Relaxed structures: Ti3Sr on amorphous SiO2

The learned potential PET-MAD made the oxide and the electrode by melting and quenching. DFT then relaxed the atoms toward forces of 0.1 eV/Å.

A periodic stack of oxide and electrode (O68Si34Sr11Ti33), relaxed in r2SCAN:
146
Lattice="10.5 0 0 0 10.5 0 0 0 25.0224" pbc="T T T"
O 4.884 10.166 0.001
O 3.887 2.049 0.137
O 1.703 5.772 0.229
O 3.726 7.694 0.168
Si 2.136 7.344 0.341
O 6.396 8.046 0.31
O 8.268 3.254 0.433
O 8.868 9.233 0.446
Si 4.924 8.686 0.663
Si 2.592 2.605 0.898
O 6.363 1.533 1.108
Si 7.802 8.227 1.115
O 8.663 6.824 1.216
Si 7.736 2.223 1.626
O 1.648 8.107 1.7
O 1.866 1.449 1.778
O 3.061 3.785 1.905
O 8.771 1.042 2.095
O 4.797 8.857 2.259
Si 8.92 6.175 2.649
O 7.411 8.738 2.592
O 9.945 4.873 2.88
O 7.361 3.048 2.977
O 10.339 9.441 3.046
Si 1.366 8.826 3.141
O 7.472 5.889 3.321
Si 9.435 0.282 3.401
Si 1.667 1.266 3.376
Si 5.971 9.008 3.38
Si 3.403 3.669 3.473
O 2.183 10.209 3.647
O 4.832 2.968 3.67
O 0.122 1.36 3.876
O 9.725 6.982 3.879
O 6.055 10.486 3.991
O 2.389 2.53 4.127
O 3.288 5.159 4.103
Si 6.334 3.007 4.244
O 1.96 7.726 4.233
Si 10.191 5.49 4.428
O 5.69 7.917 4.515
O 8.509 0.143 4.704
Si 7.453 5.558 4.913
Si 2.469 6.324 4.956
O 6.367 4.398 5.099
O 1.07 5.446 5.213
O 8.958 4.882 5.328
O 6.783 1.946 5.358
Si 6.897 0.197 5.505
O 7.265 6.709 5.996
Si 6.21 8.126 6.154
Sr 9.515 2.081 6.298
O 3.223 6.578 6.324
Sr 2.832 9.804 6.433
O 7.645 0.56 7.112
Sr 3.224 3.973 7.177
Ti 5.883 9.851 7.79
Ti 4.378 7.292 7.93
Ti 6.518 2.023 8.047
Sr 7.582 5.554 8.205
Ti 8.505 0.069 8.851
Ti 4.037 1.206 9.107
Ti 0.711 1.531 9.337
Ti 0.375 4.181 9.539
Sr 0.139 7.993 9.561
Ti 6.701 8.463 9.709
Ti 3.908 8.933 9.828
Ti 8.601 2.521 10.038
Ti 5.311 3.402 10.164
Ti 2.62 3.445 10.346
Ti 2.816 6.207 10.275
Ti 6.395 0.708 10.389
Ti 5.241 6.697 10.767
Ti 8.841 0.512 11.653
Ti 0.403 2.629 11.789
Ti 3.992 1.736 11.886
Sr 8.277 5.313 11.941
Sr 1.59 10.113 12.017
Ti 5.337 9.467 12.117
Ti 1.254 5.175 12.234
Ti 8.085 8.545 12.165
Ti 4.068 4.719 12.442
Ti 6.598 2.477 12.464
Ti 3.341 7.45 12.62
Ti 5.826 7.218 13.441
Ti 8.98 2.235 13.671
Ti 0.147 7.287 13.678
Ti 7.238 0.098 13.889
Ti 2.13 3.186 13.923
Ti 9.678 9.841 14.11
Ti 10.393 4.751 14.515
Ti 2.414 5.765 14.57
Ti 8.01 7.888 14.73
Sr 3.844 9.652 15.279
Sr 6.06 4.166 15.379
Sr 8.95 1.193 16.799
Sr 0.087 7.554 16.984
O 3.296 9.597 18.729
O 4.592 4.415 18.944
O 3.233 1.934 18.954
O 7.832 0.258 19.065
O 4.926 7.17 19.082
O 9.903 8.871 19.301
O 5.733 2.123 19.451
Si 4.473 8.694 19.495
Si 2.888 0.477 19.586
Si 4.326 2.953 19.648
O 5.584 9.899 19.559
O 1.284 0.335 19.79
Si 6.443 0.742 19.86
Si 4.84 5.737 19.909
Si 8.531 9.571 19.983
Si 0.337 9.71 20.439
O 7.462 8.589 20.698
O 6.134 5.334 20.878
O 3.539 5.784 20.906
O 3.667 0.481 21.038
O 3.917 8.453 21.011
O 9.484 10.376 21.07
O 3.816 3.255 21.18
O 7.01 0.997 21.358
O 1.071 8.791 21.534
Si 3.491 4.62 22.05
Si 4.049 9.716 22.016
Si 6.854 8.523 22.241
Si 6.176 5.536 22.535
O 5.616 9.598 22.499
O 6.168 7.141 22.622
Si 7.318 1.562 22.841
O 8.283 2.86 22.79
O 2.076 4.661 22.839
O 4.762 4.893 23.056
O 8.236 8.673 23.068
Si 1.356 9.161 23.103
O 2.873 9.767 23.142
O 7.407 5.06 23.497
O 5.882 1.767 23.573
O 0.098 10.057 23.616
O 8.15 0.591 23.816
O 10.051 4.594 23.942
Si 8.533 3.956 23.978
Si 9.03 9.769 23.962
O 1.35 7.886 24.058
Si 1.175 4.607 24.216
O 1.51 3.177 24.887
Si 5.266 1.24 24.989

A periodic stack of oxide and electrode (O68Si34Sr11Ti33), relaxed in r2SCAN:
146
Lattice="10.5 0 0 0 10.5 0 0 0 25.5995" pbc="T T T"
O 3.589 0.656 0.314
O 1.545 6.333 0.47
O 2.882 4.031 0.779
O 5.24 9.268 1.08
O 10.142 8.128 1.156
Si 6.616 8.447 1.194
O 7.857 9.433 1.483
Si 0.572 6.899 1.648
Si 4.172 10.36 1.572
O 10.095 0.171 1.894
O 1.748 1.878 2.054
O 10.123 5.647 2.085
Si 9.353 9.237 2.063
Si 2.566 3.284 2.199
O 2.933 9.561 2.24
O 9.951 2.926 2.407
O 6.389 7.383 2.402
O 4.917 0.87 2.581
Si 0.231 1.489 2.58
O 1.41 7.491 2.926
Si 10.483 4.353 2.986
O 1.63 4.311 3.056
O 3.85 3.119 3.194
O 3.881 7.335 3.374
Si 2.655 8.439 3.364
O 9.215 8.633 3.561
Si 5.464 7.671 3.705
Si 4.669 1.819 3.862
O 0.259 1.086 4.133
O 5.562 9.133 4.398
O 6.041 2.417 4.476
O 10.033 4.563 4.482
O 2.482 9.196 4.781
O 3.723 1.078 4.943
O 5.83 6.829 5.04
O 7.518 4.623 5.096
Sr 3.581 5.261 5.059
Si 9.081 8.394 5.17
Si 8.986 5.167 5.545
O 9.276 6.792 5.538
Si 0.018 0.61 5.657
Si 6.484 3.478 5.675
O 7.666 8.767 5.814
O 10.081 9.533 5.79
Si 2.901 10.441 5.805
Si 6.055 8.4 5.941
O 1.501 0.68 6.318
O 5.131 4.061 6.29
O 9.545 1.654 6.378
O 7.284 2.754 6.907
O 9.378 4.409 6.946
O 3.512 10.003 7.192
Si 8.891 2.767 7.477
Sr 4.168 8.028 8.391
Sr 0.85 5.321 8.489
Sr 5.183 3.547 8.722
Sr 1.992 0.539 8.986
Sr 7.927 9.662 9.448
Sr 8.916 2.942 10.737
Ti 6.806 6.41 11.043
Ti 10.003 7.119 11.133
Ti 3.905 5.71 11.432
Ti 2.376 8.116 11.406
Ti 5.34 8.812 11.53
Ti 5.046 1.193 11.644
Ti 2.949 3.087 12.017
Ti 1.297 5.492 11.981
Ti 2.595 0.286 12.24
Ti 0.041 9.433 12.196
Ti 5.896 4.059 12.602
Ti 8.013 8.17 12.625
Ti 8.754 5.314 12.927
Ti 7.256 0.362 13.038
Ti 0.22 1.523 13.161
Ti 5.367 6.848 13.31
Ti 2.624 7.388 13.888
Ti 4.433 9.711 13.911
Ti 8.133 2.849 14.049
Ti 10.254 7.087 13.981
Ti 3.648 4.8 14.081
Ti 5.332 1.966 14.249
Ti 0.706 4.198 14.185
Ti 2.529 2.079 14.428
Ti 1.47 10.028 14.555
Ti 9.314 9.95 14.736
Ti 7.507 6.5 14.989
Ti 6.731 9.005 15.007
Ti 6.246 4.132 15.468
Ti 4.618 7.3 15.733
Ti 7.433 1.121 15.847
Ti 0.006 1.87 15.777
Ti 9.368 4.785 15.959
Sr 3.93 0.239 17.106
Sr 0.63 7.77 17.135
Sr 2.488 4.416 17.159
O 10.382 5.262 17.764
Sr 6.903 7.928 18.156
Si 0.748 1.843 18.377
O 2.56 2.153 18.736
Si 10.118 4.571 19.196
O 0.499 0.492 19.401
O 4.9 1.146 19.433
O 0.358 3.164 19.403
O 8.504 4.384 19.502
O 6.039 5.902 19.557
O 0.018 8.279 19.75
Si 3.739 2.336 19.797
O 4.326 3.853 19.828
Si 7.49 5.37 20.244
O 0.15 5.655 20.37
Si 0.224 9.819 20.425
O 8.318 6.784 20.46
Si 5.16 4.982 20.654
Si 9.942 7.055 20.725
Si 4.772 0.57 20.982
O 4.103 9.605 21.164
O 3.625 1.735 21.33
O 9.313 9.924 21.274
O 6.601 4.552 21.379
O 1.452 9.704 21.489
O 4.167 5.661 21.71
O 6.141 0.706 21.823
O 10.064 7.647 22.249
Si 2.844 9.3 22.181
O 2.819 7.732 22.581
Si 9.154 8.979 22.608
O 10.31 2.097 22.924
O 7.697 8.326 22.879
Si 3.868 6.578 23.021
O 5.258 7.321 23.416
Si 6.269 0.806 23.451
O 3.127 10.171 23.512
O 7.741 1.401 23.832
O 9.563 10.014 23.805
Si 9.357 1.144 23.923
O 4.955 1.632 23.948
Si 6.459 8.271 23.923
O 6.047 9.83 24.08
O 2.272 2.039 24.152
Si 0.759 2.59 24.211
O 3.235 5.641 24.2
Si 3.489 1.005 24.355
O 0.973 4.171 24.561
O 10.2 1.769 25.22
Si 2.167 5.048 25.286
O 6.888 7.708 25.379

A periodic stack of oxide and electrode (O68Si34Sr11Ti33), relaxed in r2SCAN:
146
Lattice="10.5 0 0 0 10.5 0 0 0 25.3027" pbc="T T T"
O 0.572 1.426 0.132
Si 1.215 8.969 0.304
O 1.09 5.022 0.451
Si 0.01 6.231 0.617
Si 3.948 2.544 0.975
O 3.555 4.132 0.983
O 0.91 7.551 1.034
O 5.759 8.215 0.988
Si 1.276 1.075 1.562
O 1.548 9.941 1.575
O 2.712 1.778 1.709
O 5.358 2.208 1.673
O 9.38 6.159 1.769
O 6.681 10.382 2.19
Si 6.271 8.828 2.406
O 0.221 1.407 2.714
Si 6.118 1.307 2.792
O 7.555 7.913 2.881
Si 8.724 6.805 3.117
Sr 2.341 7.971 3.417
O 7.278 2.101 3.548
O 4.986 8.84 3.479
O 5.004 0.924 3.897
O 8.072 5.516 3.896
O 10.011 3.586 3.987
O 9.971 7.338 4.061
Si 10.413 2.015 4.181
O 2.839 10.216 4.505
O 1.425 5.733 4.556
Si 4.517 10.048 4.572
O 3.808 4.165 4.829
Si 8.927 4.442 4.825
O 9.236 1.311 5.023
O 1.267 1.843 5.033
Si 7.631 1.845 5.224
Si 2.795 5.374 5.391
Si 0.201 6.564 5.355
O 3.595 6.75 5.413
O 7.848 3.537 5.575
Sr 5.983 5.601 5.596
Si 2.261 0.76 5.726
O 9.692 5.403 5.899
O 4.785 9.793 6.091
O 3.454 1.796 6.25
Si 3.81 3.377 6.323
O 0.772 7.443 6.519
O 2.57 4.462 6.806
O 1.689 10.419 6.921
O 5.155 3.567 7.128
Sr 3.174 8.319 7.457
Sr 5.706 0.928 7.576
Si 6.509 7.478 7.829
Sr 10.342 0.646 8.334
Sr 9.494 7.105 8.421
Sr 1.98 4.169 9.429
Sr 6.156 4.832 9.59
Sr 6.242 8.844 10.418
Ti 10.287 9.707 11.356
Ti 8.572 1.341 11.644
Ti 0.533 1.903 11.806
Ti 9.367 4.306 11.758
Ti 3.556 1.984 11.945
Ti 9.408 7.27 11.918
Ti 1.442 6.216 11.965
Ti 2.359 9.426 11.994
Ti 4.084 4.775 12.523
Ti 4.165 7.403 12.942
Ti 7.76 9.416 12.976
Ti 7.041 6.65 13.089
Ti 4.612 10.098 13.136
Ti 1.73 3.579 13.315
Ti 6.784 4.029 13.392
Ti 6.47 1.449 13.56
Ti 10.038 0.069 13.752
Ti 10.082 5.566 13.922
Ti 0.734 8.097 13.878
Ti 2.27 0.791 14.04
Ti 9.136 2.693 14.085
Ti 4.214 2.905 14.427
Ti 2.448 5.971 14.465
Ti 5.942 8.503 14.84
Ti 5.269 5.665 14.931
Ti 8.678 7.952 15.079
Ti 3.169 8.868 15.056
Ti 7.968 5.313 15.455
Ti 8.026 0.165 15.572
Ti 4.967 0.528 15.749
Ti 6.664 2.811 15.816
Ti 0.167 9.611 16.127
Ti 0.078 6.654 16.307
Sr 1.08 2.926 16.511
O 6.109 1.437 17.396
Si 9.275 0.496 17.863
Sr 6.946 7.824 17.923
O 10.013 1.987 18.397
O 10.49 9.826 18.509
O 0.172 6.974 18.808
Si 6.47 0.877 18.854
O 8.036 0.456 19.014
O 0.639 4.27 19.073
O 5.598 9.971 19.135
Si 10.486 8.522 19.454
Si 10.312 2.926 19.646
Si 0.758 5.75 19.771
O 8.985 8.46 20.105
O 6.111 1.822 20.168
O 2.262 6.224 20.177
O 3.906 8.348 20.43
O 1.211 8.588 20.546
O 0.796 2.097 20.641
O 9.09 3.504 20.581
Si 5.175 9.331 20.572
Si 2.515 7.665 20.908
O 6.496 8.431 20.988
O 10.399 5.656 21.161
Si 8.062 8.674 21.41
O 4.865 0.044 21.606
Si 5.553 1.545 21.66
Si 9.565 4.429 21.853
O 8.195 10.123 22.098
O 4.574 2.74 22.159
Si 0.789 2.094 22.252
O 2.609 7.406 22.505
O 8.574 7.612 22.488
O 0.051 3.475 22.739
O 2.271 1.901 22.796
O 8.4 5.043 22.8
O 0.042 0.814 22.875
O 6.615 1.456 22.892
Si 7.515 0.244 23.443
Si 3.49 2.759 23.359
Si 8.435 6.473 23.594
O 2.877 4.21 23.764
O 4.844 7.97 23.789
Si 3.28 7.664 23.942
O 6.796 9.537 24.237
Si 10.153 0.555 24.412
O 8.579 0.859 24.503
O 9.771 6.46 24.511
O 7.13 6.846 24.483
O 4.06 2.083 24.72
Si 6.157 8.139 24.716
O 2.507 8.904 24.654
O 10.422 9.493 24.804
O 3.146 6.439 24.986
Si 2.64 4.931 25.204

A periodic stack of oxide and electrode (O68Si34Sr11Ti33), relaxed in r2SCAN:
146
Lattice="10.5 0 0 0 10.5 0 0 0 24.6111" pbc="T T T"
Si 1.322 2.422 0.221
O 3.258 8.918 0.376
Si 7.222 4.182 0.464
O 5.93 5.164 0.458
O 10.435 2.988 0.855
O 8.558 4.899 1.029
Si 4.457 5.564 1.008
O 8.008 9.175 1.234
O 2.466 2.403 1.335
O 6.95 2.914 1.435
O 0.578 5.425 1.561
Si 9.921 4.297 1.655
O 4.424 6.994 1.78
Si 3.338 8.203 1.858
O 3.972 4.425 2.02
O 1.889 7.61 2.215
O 9.762 7.548 2.388
O 4.783 1.954 2.477
Si 3.49 2.945 2.461
Si 8.956 8.936 2.531
Si 0.627 6.699 2.568
Si 6.292 2.42 2.823
O 10.023 10.116 2.831
O 3.73 9.294 2.963
O 9.683 4.005 3.243
O 7.225 1.26 3.492
O 7.941 8.891 3.798
O 2.847 3.073 3.919
O 6.157 3.603 3.96
O 7.155 6.351 4.048
O 0.685 6.033 4.051
O 1.13 1.223 4.212
Si 0.09 0.013 4.32
Si 4.113 9.276 4.545
Si 10.352 4.723 4.554
Si 6.966 7.901 4.578
O 5.483 8.412 4.657
O 4.385 0.293 5.027
Si 7.853 1.131 5.005
Si 1.85 2.438 5.052
O 0.642 9.202 5.054
O 9.303 0.525 5.164
O 0.735 3.653 5.353
Si 6.445 3.392 5.547
O 9.181 5.277 5.548
Si 7.712 5.896 5.524
O 3.055 8.521 5.468
O 7.88 2.634 5.634
O 6.822 0.286 5.943
O 7.54 7.451 6.112
Si 5.248 0.81 6.31
O 5.347 2.458 6.263
O 6.684 4.851 6.269
Si 1.6 8.575 6.297
O 2.43 2.053 6.453
O 4.99 0.086 7.682
Sr 7.151 9.423 8.204
Sr 1.498 3.115 8.337
Sr 7.239 4.922 9.073
Sr 0.849 7.258 9.107
Sr 3.423 10.221 9.413
Ti 9.762 0.214 10.928
Ti 4.388 5.521 11.102
Ti 9.803 3.112 11.272
Ti 5.664 8.042 11.445
Ti 6.869 0.112 11.525
Ti 1.462 1.579 11.636
Ti 1.801 4.428 11.634
Ti 8.491 8.524 11.559
Ti 4.397 2.843 11.657
Ti 7.104 2.846 11.674
Ti 9.724 5.909 11.701
Ti 2.699 7.124 12.193
Ti 0.565 8.529 12.322
Ti 6.782 5.734 12.412
Ti 3.843 9.72 12.988
Ti 8.779 1.424 13.164
Ti 8.618 4.263 13.647
Ti 3.524 4.909 13.609
Ti 5.824 1.198 13.746
Ti 6.645 9.097 13.806
Ti 3.147 2.045 13.879
Ti 0.55 2.974 13.875
Ti 5.883 3.681 13.907
Ti 0.835 5.911 13.946
Ti 8.626 7.073 13.855
Ti 4.776 7.241 13.941
Ti 1.368 0.237 13.965
Ti 9.436 9.478 14.171
Ti 2.046 8.301 14.701
Ti 6.772 5.635 15.36
Ti 3.892 0.035 15.513
Si 2.128 4.06 15.514
Ti 4.409 2.95 16.179
Sr 8.083 1.895 16.292
Ti 1.8 1.822 16.376
Sr 9.938 5.84 17.153
Sr 3.551 5.991 17.202
Sr 6.718 8.498 17.157
O 7.268 5.554 17.32
O 5.083 4.008 17.825
Si 6.513 4.532 18.333
O 1.657 2.446 18.357
O 7.553 3.221 18.576
O 1.754 5.205 18.919
Sr 3.188 0.643 19.128
O 9.997 3.921 19.079
Si 1.181 3.725 19.2
O 9.386 1.388 19.436
Si 8.817 2.897 19.576
O 8.218 7.151 19.681
O 6.31 5.364 19.765
Si 9.69 7.942 19.905
O 1.161 10.243 19.877
Sr 2.064 7.375 20.159
Si 10.226 0.249 20.33
O 9.194 9.47 20.384
Si 7.149 6.432 20.656
O 1.347 3.234 20.79
O 8.261 3.153 21.069
O 6.276 7.652 21.314
O 10.289 7.312 21.446
O 10.341 0.931 21.844
O 7.872 5.649 21.872
O 2.022 5.324 22.06
Si 1.103 3.966 22.196
Si 8.452 4.195 22.286
O 10.053 4.303 22.535
O 4.596 9.536 22.473
Si 5.978 8.584 22.588
O 2.928 7.583 22.661
Si 10.433 7.77 22.994
O 0.693 9.21 22.996
O 7.111 9.505 23.226
Si 0.123 0.206 23.254
Si 2.295 6.243 23.36
O 1.733 3.291 23.519
O 7.603 3.695 23.57
Si 3.9 8.523 23.573
O 5.3 7.678 23.786
O 9.045 7.928 23.79
O 0.844 6.735 23.862
O 9.245 0.097 24.085
O 1.156 0.939 24.238
Si 8.323 9.301 24.268
O 3.328 5.66 24.428

A periodic stack of oxide and electrode (O68Si34Sr11Ti33), relaxed in r2SCAN:
146
Lattice="10.5 0 0 0 10.5 0 0 0 25.4151" pbc="T T T"
O 1.572 2.437 0.342
Si 0.681 3.81 0.331
O 5.013 8.364 0.524
O 1.28 5.261 0.648
O 1.017 10.37 0.835
O 7.163 10.38 0.773
O 0.466 7.755 1.058
Si 5.726 5.408 1.169
O 9.931 3.676 1.343
O 4.266 6.101 1.367
O 7.097 6.293 1.55
Si 4.128 7.694 1.71
O 2.734 8.481 1.742
Si 1.21 9.04 1.747
O 6.048 4.394 2.442
Si 7.564 10.279 2.395
O 9.164 10.295 2.378
Si 9.765 3.512 2.949
Si 7.257 5.422 2.971
O 7.094 8.897 3.111
O 4.739 7.865 3.167
O 0.66 9.305 3.24
O 9.416 2.007 3.296
O 6.951 0.944 3.374
O 8.636 4.66 3.352
Si 10.229 0.409 3.498
O 1.2 1.186 3.544
O 0.714 3.837 3.693
Si 6.119 7.953 3.995
O 6.835 6.472 4.148
Si 1.348 2.506 4.485
Sr 0.493 7.171 4.561
O 2.927 2.624 4.791
Si 6.91 1.445 4.934
O 9.726 0.14 5.062
O 5.619 2.441 5.083
O 5.629 8.488 5.433
O 8.184 2.214 5.636
O 4.147 0.353 5.725
Si 4.133 2.005 5.694
O 0.413 2.353 5.817
O 6.708 0.21 5.976
Si 9.588 1.429 6.098
Si 5.349 9.855 6.284
O 4.113 2.7 7.129
O 9.542 0.957 7.631
Sr 6.366 3.755 7.681
O 5.12 9.499 7.83
Sr 10.191 9.033 8.185
Si 3.347 2.842 8.783
Ti 4.201 0.088 9.407
Ti 5.309 8.099 9.389
Ti 9.719 1.748 9.5
Ti 1.313 4.097 9.658
Ti 7.067 0.702 9.766
Ti 4.073 5.159 10.158
Ti 9.4 5.807 10.328
Ti 1.736 1.47 10.367
Ti 6.731 6.041 10.602
Ti 4.974 2.358 10.652
Ti 7.677 3.325 10.831
Ti 2.99 8.566 10.79
Ti 8.218 8.404 11.14
Ti 0.4 9.552 11.406
Ti 1.756 6.073 11.602
Ti 5.803 9.674 11.668
Ti 8.588 0.636 11.875
Ti 10.377 3.813 11.851
Ti 2.692 3.531 11.984
Ti 3.316 0.416 12.109
Ti 4.736 7.049 12.073
Ti 5.509 4.406 12.431
Ti 6.155 1.798 12.832
Ti 10.176 7.08 12.773
Ti 8.212 5.138 12.867
Ti 0.587 1.337 13.081
Ti 1.877 8.814 13.449
Ti 7.038 7.802 13.544
Ti 8.593 2.534 13.644
Ti 9.583 9.417 13.732
Ti 4.58 9.079 13.986
Ti 7.037 10.456 14.288
Ti 10.445 4.143 14.531
Sr 2.941 5.899 14.902
Sr 3.566 1.93 15.04
Sr 6.961 4.345 15.885
Sr 9.889 7.134 16.301
Sr 9.657 1.14 16.54
Sr 2.416 9.388 16.938
Si 10.44 4.155 17.07
Sr 6.309 8.288 17.065
O 7.363 6.113 17.661
O 1.341 7.449 17.857
O 0.941 3.091 18.041
O 9.433 4.719 18.512
Si 8.074 5.476 18.95
Si 1.773 7.373 19.377
O 2.18 1.131 19.452
Si 1.18 2.472 19.491
O 2.777 6.105 19.717
O 2.394 8.928 19.683
O 10.196 1.663 19.765
O 9.415 9.242 19.759
O 7.026 4.562 19.893
O 8.409 6.758 19.996
O 0.522 7.192 20.434
Si 9.762 0.225 20.454
O 1.902 3.626 20.49
Si 9.544 7.795 20.546
Si 2.132 10.342 20.462
O 4.508 4.269 20.831
Si 2.959 4.882 20.794
Si 6.11 4.009 21.122
O 8.349 0.45 21.228
O 0.656 10.325 21.204
O 6.53 2.473 21.557
Sr 6.392 7.552 21.563
O 3.133 0.11 21.713
O 9.05 7.942 22.119
Si 7.753 1.594 22.203
O 2.74 5.718 22.237
O 6.484 4.936 22.447
O 9.036 2.57 22.47
O 2.136 8.468 22.688
Si 2.885 7.072 23.118
Si 2.58 10.007 23.117
O 4.492 7.486 23.335
O 7.437 0.888 23.656
Si 9.011 7.587 23.726
O 1.501 0.495 23.801
O 7.763 6.53 23.909
O 6.325 9.156 23.872
Si 9.349 2.927 24.011
Si 7.08 5.031 23.977
O 0.111 3.909 24.212
O 10.33 6.804 24.203
O 3.785 9.885 24.194
O 8.034 3.809 24.438
Si 4.869 8.716 24.395
O 8.761 9.022 24.468
Si 7.493 10.061 24.625
O 2.392 6.936 24.65
O 9.813 1.551 24.825
O 5.843 4.992 25.024
Si 0.861 1.063 25.181
Si 0.965 6.689 25.366

A periodic stack of oxide and electrode (O68Si34Sr11Ti33), relaxed in r2SCAN:
146
Lattice="10.5 0 0 0 10.5 0 0 0 24.4039" pbc="T T T"
Si 6.136 5.138 0.449
O 8.469 2.849 0.621
O 4.943 9.726 0.63
O 2.45 4.759 0.711
Si 3.316 6.128 0.657
O 7.445 10.207 0.94
Si 3.62 0.147 0.959
O 4.847 5.841 1.092
Si 10.322 7.3 1.098
O 0.166 5.718 1.161
O 8.695 7.38 1.189
O 2.414 9.599 1.201
O 0.422 3.031 1.35
Si 1.122 4.486 1.616
O 7.232 5.084 1.649
Si 9.447 2.538 1.881
O 2.872 7.069 1.898
Si 7.95 6.407 2.245
O 9.282 0.961 2.293
O 3.745 1.061 2.274
O 0.573 8.137 2.281
Si 2.17 8.476 2.326
Si 7.76 0.317 2.435
O 4.13 3.616 2.833
O 6.838 1.549 2.899
O 6.722 7.179 2.989
O 9.049 3.46 3.148
O 1.366 4.505 3.213
O 9.104 6.134 3.324
Si 3.847 2.202 3.448
O 7.601 9.619 3.563
O 2.873 8.985 3.685
Sr 4.789 5.518 3.882
Si 6.475 2.64 4.163
Si 6.924 8.28 4.196
O 2.46 2.305 4.387
O 5.002 1.793 4.599
Si 1.522 3.639 4.588
O 5.377 8.383 4.713
Si 9.042 3.422 4.776
Si 9.223 6.389 4.915
Si 3.71 8.536 5.035
O 7.946 2.295 5.248
O 0.089 3.075 5.153
O 8.047 7.552 5.199
O 0.246 6.645 5.349
O 3.148 6.998 5.265
O 8.73 4.898 5.502
O 2.153 4.697 5.63
Si 1.763 6.278 6.192
O 3.494 9.512 6.256
Sr 3.797 1.319 6.953
Sr 8.415 0.683 7.552
Sr 8.127 4.966 8.186
Sr 3.165 8.185 8.4
Ti 6.006 2.368 9.723
Ti 5.075 5.087 9.89
Ti 6.7 7.838 9.931
Ti 5.909 10.442 9.985
Ti 0.69 0.811 10.187
Ti 2.1 3.609 10.253
Ti 0.527 6.05 10.313
Ti 9.574 8.798 10.519
Ti 3.664 1.275 10.821
Ti 8.33 0.897 10.869
Ti 10.009 3.334 10.903
Ti 7.331 3.791 11.287
Ti 8.546 6.36 11.373
Ti 1.885 9.383 11.408
Ti 2.909 6.565 11.54
Ti 4.583 8.851 11.569
Ti 4.229 3.886 11.953
Ti 5.852 6.405 12.158
Ti 7.334 9.043 12.295
Ti 1.629 1.991 12.404
Ti 6.135 1.276 12.544
Ti 1.34 4.722 12.624
Ti 0.189 7.365 12.709
Ti 10.118 10.257 12.688
Ti 8.824 2.201 13.18
Ti 9.141 4.747 13.42
Ti 3.821 0.169 13.469
Ti 6.327 4.271 13.755
Ti 2.613 8.342 13.756
Ti 3.795 5.524 14.005
Ti 7.839 6.909 14.074
Ti 5.301 8.209 14.123
Ti 4.223 2.602 14.183
Sr 1.099 1.842 15.547
Sr 8.056 9.68 15.914
Sr 0.664 6.261 15.968
Sr 7.631 2.968 16.351
Sr 5.444 6.263 16.84
Sr 4.67 10.493 17.105
O 6.874 0.914 17.8
O 8.988 1.903 18.845
Si 6.587 8.47 19.054
Si 7.401 1.492 19.186
O 1.296 1.917 19.161
O 6.003 6.878 19.285
O 3.987 2.433 19.417
O 6.594 2.908 19.468
O 0.937 5.802 19.744
Si 10.273 2.032 19.809
O 5.483 9.456 20.058
Si 2.577 2.178 20.183
Si 5.198 3.202 20.229
O 4.924 4.793 20.274
O 7.662 8.6 20.416
O 10.16 3.51 20.505
O 7.32 0.706 20.608
Si 5.817 6.092 20.686
Si 0.89 4.509 20.81
O 10.234 0.824 20.855
O 2.204 3.574 20.927
Si 1.183 6.804 21.051
O 2.719 7.238 21.053
Si 6.731 9.755 21.105
O 2.822 0.997 21.246
O 7.215 5.516 21.285
O 0.301 8.098 21.391
O 5.12 2.63 21.75
O 5.131 7.071 21.789
O 0.873 5.537 22.085
Si 3.699 7.648 22.271
Si 10.263 0.562 22.44
O 3.542 9.248 22.468
Si 2.741 0.151 22.63
O 7.535 2.675 22.564
O 8.715 7.231 22.583
Si 7.97 5.842 22.682
Si 9.878 8.295 22.728
O 6.503 9.69 22.733
O 9.279 9.813 22.767
O 1.171 10.449 22.896
O 9.992 2.008 23.118
Si 6.014 2.613 23.09
O 8.988 4.647 23.138
Si 8.81 3.063 23.461
O 3.273 6.886 23.64
O 6.809 6.1 23.768
O 3.27 0.919 23.957
O 5.886 1.333 24.012
O 5.65 3.826 24.084
O 0.225 7.946 24.069
Si 6.252 10.29 24.244
